Relaxed structures from a DFT study of Cu substituting for Rh at the Σ3 (112)[1-10] symmetric tilt grain boundary in CsCl-type RhAl

They can include metastable forms and reference structures, such as a clean host or a free molecule. Learned potentials proposed many of the starting structures, and made any amorphous part.

A periodic cell (Al96CuRh95), relaxed in r2SCAN with the first 24 atoms held:
192
Lattice="8.4246 5.159 0 -8.4246 5.159 0 0 0 29.5467" pbc="T T T"
Rh -2.107 2.631 0
Rh 2.106 2.631 0
Al -6.319 5.204 0
Al -2.106 5.204 0
Al 2.106 5.204 0
Al 6.318 5.204 0
Rh -2.106 7.79 0
Rh 2.106 7.79 0
Al 0 1.769 1.339
Al -4.212 6.928 1.339
Al 0 6.928 1.339
Al 4.212 6.928 1.339
Rh -4.213 4.329 1.374
Rh 0 4.329 1.374
Rh 4.213 4.329 1.374
Rh 0 9.488 1.374
Al 0 1.769 28.207
Rh -4.213 4.329 28.173
Rh 0 4.329 28.173
Rh 4.213 4.329 28.173
Al -4.212 6.928 28.207
Al 0 6.928 28.207
Al 4.212 6.928 28.207
Rh 0 9.488 28.173
Al -2.105 3.459 2.482
Al 2.107 3.458 2.482
Rh -6.318 6.052 2.511
Rh -2.105 6.052 2.511
Rh 2.107 6.052 2.512
Rh 6.319 6.052 2.512
Al -2.105 8.617 2.482
Al 2.107 8.618 2.482
Al 0.002 0.014 3.729
Al -4.211 5.173 3.729
Al 0.002 5.173 3.729
Al 4.214 5.173 3.729
Rh -4.211 2.588 3.776
Rh 0.001 2.587 3.777
Rh 4.214 2.588 3.777
Rh 0.001 7.746 3.777
Al -2.104 1.722 4.947
Al 2.109 1.722 4.948
Al -2.104 6.881 4.948
Al 2.109 6.881 4.947
Rh -6.316 4.306 4.958
Rh -2.103 4.306 4.958
Rh 2.108 4.305 4.958
Rh 6.321 4.305 4.958
Rh 0.004 0.855 6.179
Al -4.209 3.441 6.176
Al 0.004 3.441 6.178
Al 4.216 3.441 6.178
Rh -4.208 6.015 6.18
Rh 0.003 6.014 6.179
Rh 4.216 6.013 6.178
Al 0.003 8.6 6.178
Rh -2.101 2.573 7.391
Rh 2.111 2.573 7.393
Al -6.313 5.153 7.391
Al -2.102 5.153 7.391
Al 2.111 5.153 7.39
Al 6.323 5.153 7.391
Rh -2.102 7.732 7.394
Rh 2.11 7.731 7.39
Al 0.008 1.705 8.602
Rh -4.206 4.289 8.596
Rh 0.005 4.294 8.601
Rh 4.217 4.288 8.606
Al -4.207 6.865 8.609
Al 0.004 6.864 8.602
Al 4.218 6.864 8.6
Rh 0.006 9.453 8.601
Al -2.098 3.427 9.834
Al 2.116 3.424 9.836
Rh -6.305 5.998 9.827
Rh -2.107 5.999 9.827
Rh 2.114 6.001 9.823
Rh 6.324 6 9.823
Al -2.103 8.584 9.836
Al 2.112 8.586 9.833
Rh 0.009 2.56 10.994
Al 4.219 5.134 11.049
Rh -4.205 7.702 11.043
Rh 0.007 7.72 10.995
Rh 4.22 7.723 10.999
Al -4.205 5.136 11.05
Al 0.003 5.132 11.05
Al 0.011 10.291 11.05
Al -2.095 1.696 12.294
Al 2.111 1.698 12.302
Rh -6.286 4.274 12.275
Rh -2.123 4.273 12.274
Rh 2.115 4.259 12.265
Rh 6.326 4.259 12.266
Al -2.095 6.856 12.302
Al 2.112 6.855 12.294
Rh 0.014 0.83 13.394
Al -4.203 3.356 13.431
Al -0.001 3.392 13.427
Al 4.22 3.383 13.446
Cu -4.203 5.956 13.429
Rh 0.005 5.989 13.393
Rh 4.222 5.977 13.4
Al 0.018 8.551 13.428
Rh -2.101 2.539 14.774
Rh 2.092 2.557 14.77
Al -6.33 5.126 14.778
Al -2.074 5.125 14.777
Al 2.113 5.127 14.775
Al 6.332 5.126 14.775
Rh -2.071 7.715 14.769
Rh 2.123 7.699 14.774
Al -4.204 3.406 16.105
Al 0.007 3.409 16.11
Al 4.22 3.399 16.112
Rh -4.204 5.993 16.083
Rh 4.221 6.002 16.148
Al 0.009 8.568 16.111
Rh 0.001 0.85 16.151
Rh 0.017 6.009 16.151
Al 2.119 1.713 17.237
Al -2.104 6.872 17.236
Al -2.102 1.713 17.255
Rh -6.309 4.284 17.275
Rh -2.101 4.284 17.276
Rh 2.114 4.279 17.288
Rh 6.325 4.278 17.289
Al 2.118 6.872 17.255
Rh -4.205 2.587 18.546
Rh 0.005 2.584 18.545
Al -8.419 5.157 18.499
Al -4.206 5.163 18.476
Al 0.008 5.157 18.499
Al 4.219 5.158 18.499
Rh -4.205 7.738 18.536
Rh 0.008 7.743 18.545
Al -2.1 3.447 19.714
Al 2.112 3.445 19.715
Rh -6.311 6.021 19.719
Rh -2.102 6.021 19.719
Rh 2.113 6.023 19.729
Rh 6.323 6.023 19.729
Al -2.1 8.604 19.715
Al 2.112 8.606 19.714
Al 0.006 1.724 20.944
Rh -4.207 4.312 20.942
Rh 0.004 4.311 20.946
Rh 4.217 4.309 20.945
Al -4.207 6.883 20.942
Al 0.004 6.883 20.944
Al 4.217 6.885 20.947
Rh 0.006 9.47 20.946
Rh -2.102 2.59 22.158
Rh 2.111 2.589 22.156
Al -6.313 5.169 22.155
Al -2.103 5.169 22.155
Al 2.111 5.169 22.158
Al 6.322 5.169 22.158
Rh -2.102 7.748 22.156
Rh 2.111 7.749 22.158
Rh 0.003 0.868 23.368
Al -4.209 3.455 23.369
Al 0.003 3.454 23.369
Al 4.216 3.454 23.369
Rh -4.209 6.027 23.367
Rh 0.003 6.027 23.368
Rh 4.216 6.027 23.369
Al 0.003 8.613 23.369
Al -2.104 1.732 24.6
Al 2.109 1.732 24.599
Rh -6.316 4.316 24.59
Rh -2.104 4.317 24.59
Rh 2.109 4.316 24.59
Rh 6.321 4.316 24.59
Al -2.104 6.891 24.599
Al 2.109 6.891 24.6
Al 0.002 0.021 25.819
Rh -4.211 2.595 25.77
Rh 0.001 2.595 25.77
Rh 4.214 2.595 25.77
Al -4.211 5.18 25.818
Al 0.002 5.18 25.819
Al 4.214 5.18 25.819
Rh 0.001 7.754 25.77
Rh -6.318 6.056 27.035
Rh -2.105 6.056 27.035
Rh 2.107 6.056 27.035
Rh 6.32 6.056 27.035
Al -2.106 3.463 27.065
Al 2.107 3.462 27.065
Al -2.105 8.621 27.064
Al 2.107 8.622 27.064

A periodic cell (Al96CuRh95), relaxed in r2SCAN with the first 24 atoms held:
192
Lattice="8.4246 5.159 0 -8.4246 5.159 0 0 0 29.5467" pbc="T T T"
Rh -2.107 2.631 0
Rh 2.106 2.631 0
Al -6.319 5.204 0
Al -2.106 5.204 0
Al 2.106 5.204 0
Al 6.318 5.204 0
Rh -2.106 7.79 0
Rh 2.106 7.79 0
Al 0 1.769 1.339
Al -4.212 6.928 1.339
Al 0 6.928 1.339
Al 4.212 6.928 1.339
Rh -4.213 4.329 1.374
Rh 0 4.329 1.374
Rh 4.213 4.329 1.374
Rh 0 9.488 1.374
Al 0 1.769 28.207
Rh -4.213 4.329 28.173
Rh 0 4.329 28.173
Rh 4.213 4.329 28.173
Al -4.212 6.928 28.207
Al 0 6.928 28.207
Al 4.212 6.928 28.207
Rh 0 9.488 28.173
Al -2.106 3.459 2.479
Al 2.107 3.459 2.48
Rh -6.318 6.052 2.509
Rh -2.106 6.053 2.509
Rh 2.107 6.052 2.51
Rh 6.319 6.053 2.51
Al -2.106 8.618 2.48
Al 2.106 8.618 2.48
Al 0.001 0.015 3.726
Al -4.211 5.175 3.726
Al 0.001 5.175 3.726
Al 4.213 5.175 3.726
Rh -4.212 2.589 3.774
Rh 0 2.589 3.774
Rh 4.213 2.589 3.774
Rh 0 7.748 3.774
Al -2.105 1.724 4.943
Al 2.107 1.724 4.943
Al -2.105 6.883 4.943
Al 2.107 6.883 4.943
Rh -6.317 4.308 4.954
Rh -2.105 4.308 4.951
Rh 2.107 4.308 4.954
Rh 6.32 4.308 4.953
Rh 0.002 0.857 6.175
Al -4.211 3.444 6.172
Al 0.002 3.443 6.172
Al 4.214 3.444 6.173
Rh -4.211 6.016 6.174
Rh 0.002 6.016 6.174
Rh 4.214 6.016 6.175
Al 0.002 8.603 6.173
Rh -2.104 2.578 7.382
Rh 2.109 2.576 7.385
Al -6.316 5.156 7.385
Al -2.104 5.154 7.38
Al 2.108 5.156 7.385
Al 6.321 5.156 7.384
Rh -2.104 7.736 7.383
Rh 2.108 7.735 7.384
Al 0.003 1.71 8.597
Rh -4.21 4.294 8.594
Rh 0.004 4.294 8.594
Rh 4.216 4.296 8.595
Al -4.21 6.868 8.594
Al 0.004 6.868 8.594
Al 4.215 6.869 8.597
Rh 0.002 9.455 8.595
Al -2.102 3.427 9.827
Al 2.109 3.43 9.826
Rh -6.314 6.005 9.817
Rh -2.102 5.998 9.804
Rh 2.109 6.006 9.817
Rh 6.322 6.004 9.815
Al -2.102 8.591 9.826
Al 2.111 8.588 9.825
Rh 0.003 2.563 10.998
Al -4.205 5.14 11.043
Al 0.001 5.139 11.043
Al 4.221 5.139 11.045
Rh -4.203 7.727 10.989
Rh 0 7.727 10.989
Rh 4.218 7.723 10.998
Al -0.001 10.298 11.045
Al -2.101 1.685 12.291
Al 2.114 1.693 12.294
Rh 6.323 4.23 12.298
Rh -6.304 4.264 12.255
Rh -2.101 4.257 12.264
Rh 2.101 4.263 12.255
Al -2.101 6.846 12.258
Al 2.109 6.852 12.294
Rh 0.007 0.815 13.397
Al -4.207 3.388 13.432
Al 0.005 3.387 13.432
Al 4.183 3.394 13.41
Rh -4.176 6.013 13.388
Rh -0.024 6.012 13.388
Rh 4.216 5.974 13.397
Al 0.039 8.553 13.409
Rh -2.1 2.523 14.774
Rh 2.117 2.55 14.774
Al -6.282 5.132 14.774
Al -2.1 5.086 14.773
Al 2.083 5.132 14.773
Al 6.325 5.118 14.774
Cu -2.099 7.631 14.774
Rh 2.11 7.709 14.774
Al -4.207 3.39 16.115
Al 0.005 3.39 16.114
Al 4.183 3.397 16.137
Al 0.039 8.556 16.137
Rh 0.007 0.818 16.151
Rh -4.176 6.016 16.159
Rh -0.026 6.016 16.159
Rh 4.216 5.977 16.15
Rh 6.323 4.232 17.25
Al -2.101 1.687 17.256
Al 2.114 1.695 17.253
Rh -6.304 4.266 17.292
Rh -2.102 4.259 17.283
Rh 2.1 4.266 17.292
Al -2.102 6.848 17.29
Al 2.108 6.854 17.253
Rh 0.003 2.566 18.549
Al -4.205 5.142 18.503
Al 0 5.142 18.503
Al 4.221 5.141 18.502
Rh 4.218 7.725 18.549
Al -0.001 10.3 18.503
Rh -4.204 7.729 18.558
Rh 0 7.729 18.558
Al -2.102 3.429 19.72
Al 2.109 3.432 19.721
Rh -6.315 6.007 19.73
Rh -2.103 6.001 19.743
Rh 2.109 6.008 19.73
Rh 6.322 6.007 19.733
Al -2.103 8.594 19.721
Al 2.11 8.591 19.722
Al 0.003 1.712 20.95
Al 4.215 6.871 20.95
Rh -4.211 4.296 20.953
Rh 0.004 4.296 20.953
Rh 4.215 4.299 20.951
Al -4.21 6.87 20.953
Al 0.004 6.87 20.953
Rh 0.002 9.457 20.951
Rh -2.104 2.58 22.166
Rh 2.109 2.578 22.162
Al -6.316 5.158 22.162
Al -2.104 5.156 22.168
Al 2.108 5.158 22.162
Al 6.321 5.158 22.163
Rh -2.104 7.737 22.164
Rh 2.108 7.737 22.163
Rh 0.002 0.858 23.372
Al -4.211 3.445 23.374
Al 0.002 3.445 23.374
Al 4.214 3.446 23.374
Rh -4.211 6.018 23.373
Rh 0.002 6.018 23.373
Rh 4.214 6.018 23.372
Al 0.002 8.605 23.374
Al -2.105 1.725 24.603
Al 2.107 1.725 24.603
Rh -6.317 4.309 24.593
Rh -2.105 4.31 24.596
Rh 2.107 4.309 24.593
Rh 6.32 4.309 24.594
Al -2.105 6.884 24.604
Al 2.107 6.884 24.604
Al 0.001 0.016 25.821
Rh -4.212 2.59 25.772
Rh 0 2.59 25.772
Rh 4.213 2.59 25.773
Al -4.212 5.176 25.821
Al 0.001 5.175 25.821
Al 4.213 5.175 25.821
Rh 0 7.749 25.772
Rh -6.318 6.053 27.037
Rh -2.106 6.053 27.038
Rh 2.107 6.053 27.037
Rh 6.319 6.053 27.037
Al -2.106 3.46 27.067
Al 2.107 3.46 27.066
Al -2.106 8.619 27.067
Al 2.106 8.619 27.066

A periodic cell (Al96CuRh95), relaxed in r2SCAN with the first 24 atoms held:
192
Lattice="8.4246 5.159 0 -8.4246 5.159 0 0 0 29.5467" pbc="T T T"
Rh -2.107 2.631 0
Rh 2.106 2.631 0
Al -6.319 5.204 0
Al -2.106 5.204 0
Al 2.106 5.204 0
Al 6.318 5.204 0
Rh -2.106 7.79 0
Rh 2.106 7.79 0
Al 0 1.769 1.339
Al -4.212 6.928 1.339
Al 0 6.928 1.339
Al 4.212 6.928 1.339
Rh -4.213 4.329 1.374
Rh 0 4.329 1.374
Rh 4.213 4.329 1.374
Rh 0 9.488 1.374
Al 0 1.769 28.207
Rh -4.213 4.329 28.173
Rh 0 4.329 28.173
Rh 4.213 4.329 28.173
Al -4.212 6.928 28.207
Al 0 6.928 28.207
Al 4.212 6.928 28.207
Rh 0 9.488 28.173
Al -2.105 3.462 2.48
Al 2.107 3.461 2.481
Rh -6.317 6.054 2.511
Rh -2.105 6.056 2.508
Rh 2.107 6.054 2.511
Rh 6.319 6.055 2.51
Al -2.105 8.62 2.481
Al 2.107 8.62 2.481
Al 0.002 0.018 3.727
Al -4.21 5.178 3.727
Al 0.002 5.178 3.727
Al 4.215 5.177 3.727
Rh -4.212 2.592 3.776
Rh 0.003 2.592 3.776
Rh 4.213 2.593 3.776
Rh 0.002 7.751 3.776
Al -2.103 1.73 4.943
Al 2.109 1.728 4.946
Rh -2.103 4.317 4.948
Al -2.103 6.888 4.945
Al 2.109 6.887 4.946
Rh -6.317 4.312 4.956
Rh 2.11 4.312 4.956
Rh 6.322 4.312 4.955
Rh 0.004 0.862 6.178
Al 4.218 3.448 6.177
Al -4.209 3.451 6.174
Al 0.004 3.451 6.174
Rh -4.21 6.021 6.176
Rh 0.006 6.021 6.177
Rh 4.217 6.021 6.178
Al 0.003 8.607 6.177
Rh -2.102 2.594 7.374
Rh 2.112 2.582 7.389
Al -6.316 5.16 7.389
Al -2.101 5.165 7.386
Al 2.115 5.16 7.389
Al 6.324 5.164 7.386
Rh -2.1 7.738 7.384
Rh 2.111 7.742 7.389
Al 0.003 1.716 8.597
Rh -4.205 4.303 8.6
Rh 0.006 4.302 8.599
Rh 4.227 4.297 8.601
Al -4.206 6.874 8.602
Al 0.008 6.874 8.603
Al 4.222 6.875 8.597
Rh -0.001 9.457 8.602
Al -2.099 3.44 9.825
Al 2.117 3.432 9.83
Rh -6.317 6.007 9.816
Rh -2.099 6.018 9.823
Rh 2.119 6.006 9.816
Rh 6.326 6.014 9.816
Al -2.098 8.6 9.834
Al 2.111 8.591 9.83
Rh 0.008 2.57 10.999
Al -4.209 5.146 11.045
Al 0.013 5.146 11.045
Al 4.225 5.146 11.044
Rh -4.19 7.739 11.007
Rh -0.004 7.738 11.007
Rh 4.222 7.729 10.999
Al 0.003 10.303 11.044
Al -2.097 1.711 12.284
Al 2.112 1.702 12.295
Rh -6.318 4.266 12.264
Rh -2.097 4.272 12.261
Rh 2.123 4.266 12.265
Cu 6.326 4.283 12.307
Al -2.097 6.862 12.298
Al 2.118 6.861 12.294
Rh -0.007 0.826 13.39
Al -4.207 3.395 13.434
Al 0.012 3.395 13.433
Al 4.223 3.393 13.445
Rh -4.204 5.998 13.394
Rh 0.011 5.998 13.394
Rh 4.238 5.985 13.39
Al 0.008 8.552 13.443
Rh -2.096 2.533 14.769
Rh 2.13 2.542 14.78
Al -6.308 5.124 14.773
Al -2.095 5.118 14.771
Al 2.117 5.124 14.773
Al 6.328 5.118 14.799
Rh -2.095 7.697 14.785
Rh 2.104 7.702 14.78
Rh 0.011 0.835 16.143
Al -4.207 3.396 16.111
Al 0.013 3.395 16.111
Al 4.224 3.395 16.115
Rh -4.201 5.992 16.148
Rh 0.008 5.991 16.148
Rh 4.219 5.995 16.143
Al 0.006 8.554 16.114
Al -2.098 1.704 17.252
Al 2.117 1.704 17.254
Rh -6.313 4.27 17.287
Rh -2.098 4.266 17.28
Rh 2.117 4.27 17.287
Rh 6.326 4.271 17.286
Al -2.097 6.858 17.26
Al 2.112 6.863 17.254
Rh 0.008 2.571 18.546
Al -4.206 5.145 18.499
Al 0.008 5.145 18.499
Al 4.218 5.146 18.5
Rh -4.203 7.731 18.549
Rh 0.005 7.731 18.549
Rh 4.22 7.73 18.546
Al 0.008 10.305 18.5
Al -2.099 3.435 19.716
Al 2.114 3.437 19.718
Rh -6.312 6.012 19.729
Rh -2.1 6.009 19.729
Rh 2.113 6.013 19.729
Rh 6.325 6.011 19.727
Al -2.1 8.594 19.72
Al 2.112 8.596 19.718
Al 0.006 1.716 20.948
Rh -4.207 4.301 20.949
Rh 0.006 4.301 20.948
Rh 4.218 4.302 20.949
Al -4.207 6.874 20.948
Al 0.006 6.874 20.948
Al 4.218 6.874 20.948
Rh 0.005 9.461 20.949
Rh -2.101 2.581 22.159
Rh 2.111 2.582 22.16
Al -6.314 5.161 22.16
Al -2.101 5.16 22.16
Al 2.111 5.161 22.16
Al 6.323 5.161 22.16
Rh -2.101 7.74 22.16
Rh 2.111 7.741 22.16
Rh 0.004 0.861 23.37
Al -4.209 3.448 23.372
Al 0.004 3.448 23.372
Al 4.216 3.448 23.372
Rh -4.208 6.02 23.37
Rh 0.004 6.021 23.37
Rh 4.216 6.021 23.37
Al 0.004 8.607 23.372
Al -2.103 1.727 24.601
Al 2.109 1.727 24.602
Rh -6.316 4.311 24.592
Rh -2.103 4.311 24.591
Rh 2.109 4.311 24.592
Rh 6.321 4.311 24.592
Al -2.103 6.886 24.602
Al 2.109 6.886 24.602
Al 0.002 0.018 25.82
Rh -4.21 2.591 25.771
Rh 0.002 2.592 25.771
Rh 4.214 2.592 25.771
Al -4.21 5.176 25.82
Al 0.002 5.177 25.82
Al 4.214 5.177 25.82
Rh 0.002 7.751 25.771
Rh -6.317 6.054 27.036
Rh -2.105 6.054 27.036
Rh 2.107 6.054 27.036
Rh 6.319 6.054 27.036
Al -2.105 3.461 27.066
Al 2.107 3.461 27.066
Al -2.105 8.62 27.066
Al 2.107 8.62 27.066

A slab (Al96CuRh95), relaxed in r2SCAN with the first 24 atoms held:
192
Lattice="8.4246 5.159 0 -8.4246 5.159 0 0 0 41.01" pbc="T T F"
Rh -4.213 4.344 18.525
Rh 0 4.344 18.525
Rh 4.213 4.344 18.525
Rh 0 9.503 18.525
Al 0 1.785 18.557
Al -4.212 6.944 18.557
Al 0 6.944 18.557
Al 4.212 6.944 18.557
Rh -2.107 2.648 19.896
Rh 2.106 2.648 19.896
Al -6.319 5.22 19.896
Al -2.106 5.22 19.896
Al 2.106 5.22 19.896
Al 6.318 5.22 19.896
Rh -2.106 7.807 19.896
Rh 2.106 7.807 19.896
Al 0 1.784 21.236
Al -4.212 6.943 21.236
Al 0 6.943 21.236
Al 4.212 6.943 21.236
Rh -4.213 4.344 21.27
Rh 0 4.344 21.27
Rh 4.213 4.344 21.27
Rh 0 9.503 21.27
Al 0.008 3.435 6.511
Al 4.204 3.362 6.533
Al -4.22 3.483 6.518
Al -0.024 8.594 6.511
Rh -0.004 0.837 6.584
Cu 4.206 5.869 6.65
Rh -4.219 5.998 6.588
Rh -0.01 5.995 6.583
Al -2.089 1.687 7.524
Al 2.097 1.678 7.513
Al -2.11 6.838 7.513
Al 2.076 6.845 7.523
Rh -6.323 4.221 7.646
Rh -2.117 4.221 7.647
Rh 2.15 4.274 7.638
Rh 6.259 4.275 7.638
Rh 0.007 2.578 8.907
Al -4.22 5.145 8.86
Al 4.205 5.113 8.935
Al -0.007 5.158 8.852
Al 8.416 5.158 8.853
Rh -4.22 7.72 8.922
Rh -0.022 7.737 8.907
Rh 4.205 7.67 8.862
Al -2.117 3.439 10.029
Al 2.099 3.44 10.037
Al -2.112 8.599 10.038
Al 2.103 8.598 10.029
Rh -6.324 6.023 10.096
Rh -2.114 6.023 10.094
Rh 2.099 6.026 10.095
Rh 6.311 6.026 10.095
Al -0.003 1.724 11.292
Rh -4.218 4.296 11.295
Rh -0.004 4.303 11.298
Rh 4.206 4.293 11.325
Al -4.218 6.874 11.3
Al -0.008 6.883 11.292
Al 4.207 6.884 11.291
Rh -0.008 9.462 11.298
Rh -2.111 2.601 12.513
Rh 2.101 2.598 12.523
Al -6.324 5.172 12.497
Al -2.111 5.172 12.497
Al 2.098 5.174 12.502
Al 6.317 5.174 12.502
Rh -2.111 7.757 12.523
Rh 2.101 7.76 12.514
Rh -0.004 0.875 13.719
Al -4.216 3.459 13.72
Al -0.004 3.462 13.719
Al 4.209 3.458 13.733
Rh -4.216 6.032 13.723
Rh -0.004 6.034 13.719
Rh 4.208 6.033 13.72
Al -0.004 8.62 13.719
Al -2.109 1.743 14.946
Al 2.103 1.742 14.949
Rh -6.321 4.328 14.941
Rh -2.109 4.328 14.941
Rh 2.103 4.33 14.944
Rh 6.316 4.33 14.945
Al -2.109 6.901 14.949
Al 2.103 6.902 14.946
Rh -4.214 2.606 16.122
Rh -0.002 2.607 16.122
Rh 4.21 2.606 16.126
Rh -0.002 7.766 16.122
Al -0.001 0.033 16.169
Al -4.214 5.191 16.169
Al -0.003 5.192 16.169
Al 4.21 5.193 16.169
Al -2.107 3.476 17.412
Al 2.105 3.476 17.413
Rh -6.32 6.068 17.387
Rh -2.107 6.068 17.387
Rh 2.105 6.069 17.387
Rh 6.318 6.069 17.387
Al -2.106 8.635 17.413
Al 2.105 8.635 17.412
Al -2.107 3.474 22.377
Al 2.105 3.474 22.377
Rh -6.32 6.067 22.407
Rh -2.107 6.067 22.407
Rh 2.105 6.067 22.407
Rh 6.317 6.067 22.407
Al -2.107 8.633 22.377
Al 2.105 8.633 22.377
Al -0.002 0.031 23.625
Al -4.215 5.19 23.625
Al -0.002 5.19 23.625
Al 4.21 5.19 23.625
Rh -4.214 2.605 23.671
Rh -0.002 2.605 23.671
Rh 4.21 2.605 23.671
Rh -0.002 7.764 23.671
Al -2.109 1.738 24.841
Al 2.103 1.738 24.841
Al -2.109 6.897 24.841
Al 2.103 6.897 24.841
Rh -6.322 4.322 24.851
Rh -2.109 4.322 24.851
Rh 2.103 4.322 24.851
Rh 6.315 4.322 24.851
Rh -0.005 0.874 26.071
Al -4.216 3.459 26.075
Al -0.004 3.459 26.075
Al 4.208 3.459 26.075
Rh -4.217 6.033 26.071
Rh -0.005 6.033 26.071
Rh 4.208 6.033 26.071
Al -0.004 8.618 26.075
Rh -2.111 2.589 27.28
Rh 2.101 2.589 27.28
Al -6.324 5.169 27.282
Al -2.112 5.169 27.282
Al 2.101 5.169 27.282
Al 6.313 5.169 27.282
Rh -2.112 7.748 27.28
Rh 2.101 7.748 27.28
Al -0.006 1.724 28.509
Rh -4.219 4.311 28.489
Rh -0.007 4.311 28.489
Rh 4.206 4.311 28.489
Al -4.218 6.883 28.509
Al -0.006 6.883 28.509
Al 4.206 6.883 28.509
Rh -0.007 9.47 28.489
Al -2.113 3.433 29.714
Al 2.099 3.433 29.714
Rh -6.326 6.012 29.702
Rh -2.113 6.012 29.702
Rh 2.099 6.012 29.702
Rh 6.311 6.012 29.702
Al -2.113 8.592 29.714
Al 2.099 8.592 29.714
Rh -0.008 2.575 30.906
Rh 4.204 2.575 30.906
Rh -0.008 7.734 30.906
Rh 4.204 7.734 30.906
Al -4.22 5.152 30.972
Al -0.008 5.152 30.972
Al 4.205 5.152 30.972
Al -0.008 10.311 30.972
Rh -6.326 4.279 32.092
Rh -2.114 4.279 32.092
Rh 2.098 4.279 32.092
Rh 6.31 4.279 32.092
Al -2.114 1.705 32.151
Al 2.098 1.705 32.151
Al -2.114 6.864 32.151
Al 2.098 6.864 32.151
Rh -0.006 0.783 33.357
Rh -4.218 5.942 33.357
Rh -0.006 5.942 33.357
Rh 4.206 5.942 33.357
Al -4.219 3.386 33.482
Al -0.007 3.386 33.482
Al 4.205 3.386 33.482
Al -0.007 8.545 33.482
Rh -2.112 2.545 34.42
Rh 2.1 2.545 34.42
Rh -2.112 7.704 34.42
Rh 2.1 7.704 34.42
Al -6.324 5.134 34.495
Al -2.112 5.134 34.494
Al 2.1 5.134 34.494
Al 6.312 5.134 34.495
